Relaxed crystal structures

CoPSe (Fdd2), relaxed in PBEsol:
{"group": "Fdd2", "cell": {"a": 9.007, "b": 11.044, "c": 6.974}, "sites": [["Co", "8a", 0, 0, 0.258], ["Co", "8a", 0, 0, 0.7416], ["P", "16b", 0.1363, 0.0668, 0.5007], ["Se", "16b", 0.1534, 0.0595, -0.0009]]}

CoPSe (Pmn21), relaxed in PBEsol:
{"group": "Pmn2_1", "cell": {"a": 3.467, "b": 9.039, "c": 5.53}, "sites": [["Co", "2a", 0, 0.8776, 0], ["Co", "2a", 0, 0.3714, 0.0138], ["P", "2a", 0, 0.9852, 0.6412], ["P", "2a", 0, 0.2587, 0.3705], ["Se", "2a", 0, 0.4728, 0.6284], ["Se", "2a", 0, 0.78, 0.3853]]}
